Relaxed crystal structures

InO(OH) (P213), relaxed in r2SCAN:
{"group": "P2_13", "cell": {"a": 5.343}, "sites": [["In", "4a", 0.0109, 0.0109, 0.0109], ["O", "4a", 0.363, 0.363, 0.363], ["O", "4a", 0.6354, 0.6354, 0.6354], ["H", "4a", 0.4744, 0.4744, 0.4744]]}

FeO(OH) (P213), relaxed in r2SCAN:
{"group": "P2_13", "cell": {"a": 5.009}, "sites": [["Fe", "4a", 0.0169, 0.0169, 0.0169], ["O", "4a", 0.3534, 0.3534, 0.3534], ["O", "4a", 0.6436, 0.6436, 0.6436], ["H", "4a", 0.4698, 0.4698, 0.4698]]}

FeIn2O4(OH) (P3m1), relaxed in r2SCAN:
{"group": "P3m1", "cell": {"a": 3.324, "c": 10.685}, "sites": [["Fe", "1b", "1/3", "2/3", 0], ["O", "1a", 0, 0, 0.0066], ["O", "1b", "1/3", "2/3", 0.1925], ["O", "1b", "1/3", "2/3", 0.8166], ["In", "1a", 0, 0, 0.2865], ["In", "1a", 0, 0, 0.7131], ["O", "1c", "2/3", "1/3", 0.3885], ["O", "1c", "2/3", "1/3", 0.6179], ["H", "1c", "2/3", "1/3", 0.4911]]}

FeSc2O4(OH) (P3m1), relaxed in r2SCAN:
{"group": "P3m1", "cell": {"a": 3.265, "c": 10.603}, "sites": [["Fe", "1b", "1/3", "2/3", 0], ["O", "1a", 0, 0, 0.0175], ["O", "1b", "1/3", "2/3", 0.1996], ["O", "1b", "1/3", "2/3", 0.8202], ["Sc", "1a", 0, 0, 0.2817], ["Sc", "1a", 0, 0, 0.7146], ["O", "1c", "2/3", "1/3", 0.3867], ["O", "1c", "2/3", "1/3", 0.6288], ["H", "1c", "2/3", "1/3", 0.4832]]}

FeO(OH) (Pnma), relaxed in r2SCAN:
{"group": "Pbnm", "cell": {"a": 4.622, "b": 9.956, "c": 3.008}, "sites": [["Fe", "4c", 0.046, 0.8518, 0.25], ["O", "4c", 0.7079, 0.2013, 0.25], ["O", "4c", 0.1984, 0.0522, 0.25], ["H", "4c", 0.4003, 0.0819, 0.25]]}

Fe2In2O5(OH)2 (P-3m1), relaxed in r2SCAN:
{"group": "P-3m1", "cell": {"a": 3.386, "c": 14.777}, "sites": [["O", "1a", 0, 0, 0], ["Fe", "2c", 0, 0, 0.1193], ["O", "2d", "1/3", "2/3", 0.1458], ["O", "2c", 0, 0, 0.2718], ["In", "2d", "1/3", "2/3", 0.3177], ["O", "2d", "2/3", "1/3", 0.4072], ["H", "2d", "2/3", "1/3", 0.4724]]}

FeSc2O4(OH) (R3m), relaxed in r2SCAN:
{"group": "R3m", "cell": {"a": 3.26, "c": 31.955}, "sites": [["Fe", "3a", 0, 0, 0.3333], ["O", "3a", 0, 0, 0.0065], ["O", "3a", 0, 0, 0.4], ["O", "3a", 0, 0, 0.2735], ["Sc", "3a", 0, 0, 0.0936], ["Sc", "3a", 0, 0, 0.571], ["O", "3a", 0, 0, 0.7954], ["O", "3a", 0, 0, 0.8762], ["H", "3a", 0, 0, 0.8272]]}

FeSc2O4(OH) (Cc), relaxed in r2SCAN:
{"group": "Cc", "cell": {"a": 3.958, "b": 10.297, "c": 10.147, "beta": 90.6}, "sites": [["Fe", "4a", 0, 0.1982, 0.25], ["Sc", "4a", 0.0045, 0.1623, 0.5494], ["Sc", "4a", 0.0103, 0.1285, 0.9177], ["O", "4a", 0.0059, 0.7518, 0.2446], ["O", "4a", 0.0969, 0.034, 0.1146], ["O", "4a", -0.0257, 0.0604, 0.3749], ["O", "4a", 0.0038, 0.2862, 0.0693], ["O", "4a", 0.0101, 0.3188, 0.4117], ["H", "4a", 0.3306, 0.03, 0.1428]]}
